Relaxed structures: Pnma SrNbO3(010) on C2/m Ni3Sn4(001)

3 cells of SrNbO3(010) on 4 of Ni3Sn4(001), with [10-1] along [010]; the film is strained by +0.8% and +0.6% in the plane and −0.3% along its normal. The learned potential PET-MAD placed the film on the substrate, for up to three pairs of terminations. DFT then relaxed up to 6 Å on each side of the interface, with the rest of the substrate held and the rest of the film rigid, and the same atoms of each slab alone.

The interface (18 Nb, 36 Ni, 54 O, 48 Sn and 18 Sr atoms), relaxed in r2SCAN+rVV10:
174
Lattice="8.0812 0 0 -4.0406 12.1352 0 0 0 38.4" pbc="T T F"
Sn 2.02 2.15 6.616
Sn 6.061 2.15 6.616
Sn 0 8.218 6.616
Sn 4.04 8.218 6.616
Ni 0 0.564 6.703
Ni 4.04 0.564 6.703
Ni -2.021 6.631 6.703
Ni 2.02 6.631 6.703
Sn -0.002 5.04 7.076
Sn 4.039 5.04 7.076
Sn -2.022 11.107 7.076
Sn 2.019 11.107 7.076
Ni -0.001 2.737 8.125
Ni 4.039 2.737 8.125
Ni -2.022 8.804 8.125
Ni 2.019 8.804 8.125
Sn 0 0.365 9.15
Sn 4.041 0.365 9.15
Sn -2.02 6.432 9.15
Sn 2.021 6.432 9.15
Sn 2.019 3.193 9.674
Sn 6.06 3.193 9.674
Sn -0.001 9.261 9.674
Sn 4.04 9.261 9.674
Ni 0 4.867 9.841
Ni 4.041 4.867 9.841
Ni -2.02 10.935 9.841
Ni 2.021 10.935 9.841
Ni 2.02 5.277 11.474
Ni 6.061 5.277 11.474
Ni 0 11.344 11.474
Ni 4.041 11.344 11.474
Sn 2.02 0.915 11.589
Sn 6.061 0.915 11.589
Sn 0 6.983 11.589
Sn 4.041 6.983 11.589
Sn 0 3.708 12.221
Sn 4.041 3.708 12.221
Sn -2.02 9.775 12.221
Sn 2.02 9.775 12.221
Ni 0 1.363 13.162
Ni 4.041 1.363 13.162
Ni -2.02 7.43 13.162
Ni 2.02 7.43 13.162
Sn 2.02 5.085 14.103
Sn 6.061 5.085 14.103
Sn 0 11.153 14.103
Sn 4.041 11.153 14.103
Sn 2.02 1.81 14.735
Sn 6.061 1.81 14.735
Sn 0 7.878 14.735
Sn 4.041 7.878 14.735
Ni 0 3.517 14.851
Ni 4.041 3.517 14.851
Ni -2.02 9.584 14.851
Ni 2.02 9.584 14.851
Ni 2.022 3.915 16.512
Ni 6.059 3.907 16.498
Sn 4.046 5.619 16.541
Ni 0.001 10.005 16.513
Ni 4.044 10.01 16.521
Sn -0.003 5.622 16.552
Sn -2.015 11.702 16.602
Sn 2.022 11.722 16.645
Sn 0.003 2.4 17.248
Sn 4.04 2.393 17.254
Sn -2.022 8.464 17.255
Sn 2.025 8.476 17.253
Ni -2.018 6.098 18.072
Ni 2.019 6.109 18.057
Ni 4.023 0.05 18.283
Ni 0.018 0.061 18.267
Sn -0.005 9.798 19.131
Sn 4.051 9.824 19.14
Sn 6.058 3.815 19.18
Sn 2.027 3.853 19.208
Sn 6.064 0.509 19.638
Sn 2.02 0.66 19.619
Sn -0.002 6.371 19.594
Sn 4.044 6.393 19.58
Ni -0.005 2.293 19.89
Ni 4.048 2.292 19.917
Ni -2.026 8.212 19.929
Ni 2.029 8.199 19.891
Nb 4.055 4.375 21.741
O 2.02 0.281 21.808
Nb 4.151 0.266 21.833
Nb 7.972 0.304 21.843
O -0.026 2.348 21.841
Nb -0.003 4.391 21.759
Nb 0.007 8.411 21.763
Nb 4.025 8.448 21.757
O 4.069 2.333 21.903
O -2.025 8.425 21.918
O 2.016 8.368 21.853
O 2.027 4.398 22.033
O 6.07 4.434 21.951
O 0.068 10.458 21.978
O 4.044 6.434 22.099
O 3.981 10.478 22.113
O 0.004 6.422 22.329
O 6.059 0.352 22.597
Sr 2.039 2.361 23.62
Sr -2.048 6.402 23.693
Sr 2.051 6.379 23.699
Sr -2.02 10.482 23.65
Sr 6.057 2.479 23.764
O -0.057 4.212 23.849
O 4.12 4.408 23.83
O 3.957 8.409 23.842
O 0.062 8.586 23.848
Sr 2.01 10.364 23.795
O 3.784 0.303 23.856
O 0.253 0.494 23.859
O 6.061 0.429 25.704
O 3.965 2.375 25.737
O 2.024 4.478 25.739
O -0.075 6.413 25.706
O -2.021 8.521 25.739
O 3.973 10.478 25.722
Nb 0.008 0.348 25.807
Nb 4.042 0.359 25.807
Nb 0.021 4.399 25.794
Nb 4.033 4.38 25.794
Nb -0.011 8.428 25.795
Nb 4.059 8.455 25.797
O 0.072 2.378 26.021
O 6.063 4.316 25.967
O 4.119 6.418 25.954
O 2.02 8.376 25.972
O 0.082 10.471 25.982
O 2.021 0.276 26.064
O 7.896 0.206 27.823
O 4.17 0.554 27.823
Sr 2.064 2.325 27.762
Sr 6.116 2.334 27.761
O 3.855 4.252 27.823
O 0.13 4.599 27.823
Sr -1.976 6.37 27.762
Sr 2.075 6.379 27.761
O -0.186 8.297 27.823
O 4.17 8.644 27.823
Sr -1.966 10.424 27.761
Sr 2.064 10.415 27.762
O 2.009 0.216 29.636
O 0.135 2.388 29.616
O 6.05 4.261 29.636
O 4.176 6.433 29.616
O 2.009 8.306 29.636
O 0.135 10.478 29.616
Nb -0.026 0.363 29.835
Nb 4.03 0.382 29.834
Nb -0.011 4.427 29.834
Nb 4.015 4.408 29.835
Nb -0.026 8.453 29.835
Nb 4.03 8.472 29.834
O 6.047 0.521 29.981
O 3.874 2.389 30.003
O 2.006 4.566 29.981
O -0.167 6.434 30.003
O -2.034 8.611 29.981
O 3.874 10.479 30.003
Sr 1.827 2.436 31.626
Sr 6.029 2.555 31.614
Sr 5.868 6.481 31.626
Sr 1.989 6.6 31.614
Sr 1.827 10.526 31.626
Sr -2.052 10.646 31.614
O 3.896 0.07 31.804
O 0.252 0.529 31.802
O -0.145 4.115 31.804
O 4.292 4.574 31.802
O 3.896 8.16 31.804
O 0.252 8.62 31.802

The strained slab of Pnma SrNbO3(010) alone (18 Nb, 54 O and 18 Sr atoms), relaxed in r2SCAN+rVV10:
90
Lattice="8.0812 0 0 -4.0406 12.1352 0 0 0 23.04" pbc="T T F"
O 2.006 0.375 6.503
O -0.012 2.398 6.509
O 6.047 4.42 6.503
O 4.028 6.443 6.509
O 2.006 8.466 6.503
O -0.012 10.488 6.509
Nb -0.001 0.393 6.619
Nb 4.01 0.362 6.619
O 6.047 0.38 6.646
Nb -0.031 4.407 6.619
O 2.006 4.425 6.646
Nb 4.04 4.438 6.619
O -2.034 8.47 6.646
Nb -0.001 8.483 6.619
Nb 4.01 8.452 6.619
O 4.021 2.398 6.659
O -0.019 6.443 6.658
O 4.021 10.489 6.658
Sr 2.007 2.416 8.39
Sr 6.03 2.397 8.393
Sr 1.989 6.442 8.393
Sr -2.034 6.461 8.39
Sr -2.051 10.487 8.394
Sr 2.007 10.506 8.391
O 3.936 0.261 8.525
O 0.096 0.473 8.525
O -0.105 4.306 8.525
O 4.137 4.519 8.525
O 3.936 8.351 8.525
O 0.096 8.564 8.525
O 6.056 0.516 10.398
O 3.89 2.39 10.389
O 2.015 4.561 10.398
O -0.151 6.435 10.389
O -2.026 8.606 10.399
O 3.89 10.48 10.389
Nb -0.009 0.359 10.522
Nb 4.042 0.371 10.521
Nb 0.002 4.416 10.521
Nb 4.032 4.404 10.522
Nb -0.009 8.449 10.522
Nb 4.042 8.461 10.521
O 2.015 0.225 10.663
O 0.136 2.39 10.67
O 6.055 4.27 10.663
O 4.176 6.435 10.67
O 2.015 8.315 10.663
O 0.135 10.48 10.67
O 7.894 0.215 12.538
O 4.168 0.563 12.537
Sr 2.062 2.334 12.477
Sr 6.113 2.343 12.475
O 3.853 4.261 12.538
O 0.128 4.608 12.537
Sr -1.979 6.379 12.477
Sr 2.073 6.388 12.475
O -0.188 8.306 12.538
O 4.168 8.653 12.537
Sr -1.968 10.433 12.475
Sr 2.062 10.424 12.477
O 0.133 2.397 14.331
O 4.174 6.442 14.331
O 0.133 10.487 14.331
O 2.007 0.225 14.35
O 6.048 4.27 14.35
O 2.007 8.315 14.35
Nb 4.027 0.391 14.548
Nb -0.013 4.436 14.548
Nb 4.027 8.481 14.548
Nb -0.028 0.372 14.55
Nb 4.013 4.417 14.55
Nb -0.028 8.462 14.55
O 6.045 0.53 14.696
O 3.871 2.398 14.717
O 2.004 4.575 14.696
O -0.169 6.443 14.717
O -2.036 8.62 14.696
O 3.871 10.488 14.717
Sr 1.825 2.445 16.34
Sr 6.027 2.564 16.329
Sr 5.866 6.49 16.34
Sr 1.986 6.609 16.329
Sr 1.825 10.535 16.34
Sr -2.054 10.655 16.329
O 3.894 0.079 16.518
O 0.249 0.538 16.517
O -0.147 4.124 16.518
O 4.29 4.583 16.517
O 3.894 8.169 16.518
O 0.249 8.628 16.517

The interface (18 Nb, 36 Ni, 54 O, 48 Sn and 18 Sr atoms), relaxed in r2SCAN+rVV10:
174
Lattice="8.0812 0 0 -4.0406 12.1352 0 0 0 40.32" pbc="T T F"
Ni 0 0.564 7.238
Ni 4.04 0.564 7.238
Sn 2.02 2.15 7.15
Sn 6.061 2.15 7.15
Ni -2.021 6.631 7.238
Ni 2.02 6.631 7.238
Sn 0 8.218 7.15
Sn 4.04 8.218 7.15
Sn -0.002 5.04 7.61
Sn 4.039 5.04 7.61
Sn -2.022 11.107 7.61
Sn 2.019 11.107 7.61
Ni -0.001 2.737 8.659
Ni 4.039 2.737 8.659
Ni -2.022 8.804 8.659
Ni 2.019 8.804 8.659
Sn 0 0.365 9.685
Sn 4.041 0.365 9.685
Sn -2.02 6.432 9.685
Sn 2.021 6.432 9.685
Sn 2.019 3.193 10.208
Sn 6.06 3.193 10.208
Sn -0.001 9.261 10.208
Sn 4.04 9.261 10.208
Ni 0 4.867 10.375
Ni 4.041 4.867 10.375
Ni -2.02 10.935 10.375
Ni 2.021 10.935 10.375
Ni 2.02 5.277 12.008
Ni 6.061 5.277 12.008
Ni 0 11.344 12.008
Ni 4.041 11.344 12.008
Sn 2.02 0.915 12.123
Sn 6.061 0.915 12.123
Sn 0 6.983 12.123
Sn 4.041 6.983 12.123
Sn 0 3.708 12.755
Sn 4.041 3.708 12.755
Sn -2.02 9.775 12.755
Sn 2.02 9.775 12.755
Ni 0 1.363 13.697
Ni 4.041 1.363 13.697
Ni -2.02 7.43 13.697
Ni 2.02 7.43 13.697
Sn 2.02 5.085 14.638
Sn 6.061 5.085 14.638
Sn 0 11.153 14.638
Sn 4.041 11.153 14.638
Sn 2.02 1.81 15.269
Sn 6.061 1.81 15.269
Sn 0 7.878 15.269
Sn 4.041 7.878 15.269
Ni 0 3.517 15.385
Ni 4.041 3.517 15.385
Ni -2.02 9.584 15.385
Ni 2.02 9.584 15.385
Ni 2.025 3.911 17.044
Ni 4.043 9.986 17.047
Ni 6.071 3.913 17.051
Ni 0.008 9.992 17.061
Sn 0.01 5.593 17.172
Sn 4.054 5.592 17.181
Sn -2.012 11.664 17.225
Sn 2.028 11.668 17.221
Sn 0.008 2.335 17.704
Sn 4.047 2.325 17.675
Sn -2.015 8.403 17.688
Sn 2.026 8.409 17.706
Ni 2.04 6.043 18.672
Ni 6.065 6.044 18.686
Ni -4.025 12.121 18.734
Ni 0 12.125 18.747
Sn 2.038 3.72 19.757
Sn 6.072 3.726 19.771
Sn 0.004 9.788 19.786
Sn 4.052 9.776 19.753
Ni 4.049 2.142 20.108
Ni -2.017 8.161 20.118
Ni 0.014 2.148 20.167
Sn 0.023 6.529 20.182
Ni 2.025 8.168 20.154
Sn 2.021 0.515 20.318
Sn 6.082 0.542 20.255
Sn 4.043 6.496 20.255
Sr 0.085 4.134 22.91
Sr 4.138 4.207 22.944
Sr 0.025 0.084 23.077
Sr 4.07 0.265 23.085
Sr -0.123 8.243 23.103
Sr 3.99 8.339 23.09
O 5.794 2.094 23.288
O 2.441 2.439 23.323
O 1.945 5.711 23.307
O -1.628 6.163 23.271
O -2.204 9.963 23.262
O 2.424 10.39 23.262
O 0.075 2.276 24.915
O 1.94 8.171 24.922
O 0.069 10.368 24.928
O 1.957 0.119 24.951
O 4.127 6.319 24.979
Nb 6.126 2.136 25.129
Nb 2.111 2.161 25.138
O 5.988 4.152 25.149
Nb 2.086 6.136 25.113
Nb -1.93 6.161 25.119
Nb -1.964 10.228 25.109
Nb 2.083 10.22 25.103
O 6.264 0.112 25.344
O -1.788 8.181 25.344
O 4.113 10.085 25.441
O 4.111 1.975 25.504
O 0.092 6.059 25.458
O 2.211 4.142 25.567
O 1.905 10.057 27.134
O -1.777 10.386 27.139
Sr 0.108 0.042 27.179
Sr 4.163 0.052 27.192
O 1.879 1.915 27.165
O 6.33 2.264 27.164
Sr 0.12 4.097 27.171
Sr 4.186 4.106 27.18
O 5.963 6.05 27.165
O 2.27 6.397 27.159
Sr 0.127 8.115 27.176
Sr 4.179 8.137 27.175
O 6.303 0.091 29.025
O 4.127 1.959 29.034
O 2.262 4.136 29.025
O 0.086 6.004 29.034
O -1.779 8.181 29.025
O 4.127 10.049 29.034
Nb 2.104 2.109 29.166
Nb 6.152 2.119 29.165
Nb -1.937 6.154 29.166
Nb 2.111 6.163 29.165
Nb -1.93 10.209 29.165
Nb 2.104 10.199 29.166
O 1.947 0.091 29.29
O 0.086 2.275 29.277
O 5.987 4.136 29.29
O 4.127 6.32 29.277
O 1.947 8.181 29.29
O 0.086 10.365 29.277
O 6.058 2.016 31.164
O 2.198 2.21 31.165
O 2.018 6.061 31.164
O -1.843 6.255 31.165
O -2.023 10.106 31.164
O 2.198 10.3 31.165
Sr 0.065 0.12 31.291
Sr 4.088 0.104 31.289
Sr 0.048 4.149 31.289
Sr 4.106 4.165 31.291
Sr 0.065 8.21 31.291
Sr 4.088 8.194 31.289
O 2.09 0.099 33.051
O 0.072 2.122 33.055
Nb 2.101 2.134 33.094
Nb 6.115 2.106 33.094
O 6.131 4.144 33.051
Nb -1.939 6.179 33.094
Nb 2.075 6.151 33.094
O 4.112 6.167 33.055
O 2.09 8.189 33.051
Nb -1.966 10.196 33.094
O 0.072 10.212 33.055
Nb 2.101 10.224 33.094
O 6.127 0.098 33.173
O 4.113 2.124 33.17
O 2.087 4.143 33.173
O 0.072 6.169 33.17
O -1.954 8.188 33.173
O 4.112 10.214 33.17

The strained slab of Pnma SrNbO3(010) alone (18 Nb, 54 O and 18 Sr atoms), relaxed in r2SCAN+rVV10:
90
Lattice="8.0812 0 0 -4.0406 12.1352 0 0 0 23.04" pbc="T T F"
O 6.122 1.793 6.55
O 2.189 2.409 6.551
O 2.068 5.84 6.551
O -1.841 6.452 6.551
O -1.969 9.885 6.55
O 2.202 10.496 6.551
Sr -0.017 0.076 6.72
Sr 4.28 0.091 6.723
Sr 0.231 4.136 6.72
Sr 4.016 4.12 6.723
Sr -0.02 8.163 6.721
Sr 4.275 8.185 6.722
O 2.096 0.079 8.259
O 6.135 4.123 8.259
O 2.095 8.168 8.261
O 0.114 2.143 8.422
O 4.154 6.188 8.413
O 0.115 10.232 8.413
Nb 2.132 2.09 8.483
Nb 6.181 2.11 8.483
Nb -1.909 6.135 8.483
Nb 2.139 6.155 8.483
Nb -1.899 10.2 8.483
Nb 2.133 10.18 8.483
O 4.155 2.058 8.577
O 0.114 6.102 8.587
O 4.156 10.148 8.587
O 6.22 0.079 8.752
O 2.181 4.124 8.753
O -1.86 8.169 8.752
O 2.026 1.925 10.481
O 6.263 2.299 10.48
O 6.061 5.97 10.481
O 2.226 6.344 10.481
O 2.022 10.015 10.481
O -1.814 10.389 10.48
Sr 0.136 0.046 10.596
Sr 4.194 0.059 10.601
Sr 0.152 4.104 10.599
Sr 4.176 4.091 10.599
Sr 0.136 8.136 10.597
Sr 4.194 8.149 10.6
O 6.325 0.085 12.372
O 4.149 1.952 12.38
O 2.284 4.13 12.372
O 0.109 5.997 12.38
O -1.756 8.175 12.372
O 4.149 10.043 12.38
Nb 2.126 2.103 12.512
Nb 6.174 2.112 12.512
Nb -1.914 6.148 12.512
Nb 2.133 6.157 12.512
Nb -1.907 10.202 12.512
Nb 2.126 10.193 12.512
O 1.969 0.085 12.636
O 0.108 2.269 12.624
O 6.01 4.13 12.636
O 4.149 6.314 12.624
O 1.969 8.175 12.636
O 0.108 10.359 12.624
O 6.081 2.01 14.51
O 2.22 2.203 14.511
O 2.04 6.055 14.51
O -1.821 6.248 14.511
O -2.001 10.1 14.51
O 2.22 10.293 14.511
Sr 0.087 0.114 14.637
Sr 4.111 0.098 14.636
Sr 0.07 4.143 14.636
Sr 4.128 4.159 14.637
Sr 0.087 8.204 14.637
Sr 4.111 8.188 14.636
O 2.113 0.092 16.398
O 0.094 2.115 16.401
Nb 2.124 2.128 16.441
Nb 6.138 2.099 16.44
O 6.153 4.137 16.398
Nb 2.097 6.144 16.44
Nb -1.917 6.173 16.441
O 4.135 6.16 16.401
O 2.113 8.182 16.398
Nb -1.944 10.19 16.44
O 0.094 10.205 16.401
Nb 2.124 10.218 16.441
O 6.15 0.092 16.519
O 4.135 2.118 16.517
O 2.109 4.137 16.519
O 0.094 6.163 16.517
O -1.931 8.182 16.519
O 4.135 10.208 16.517
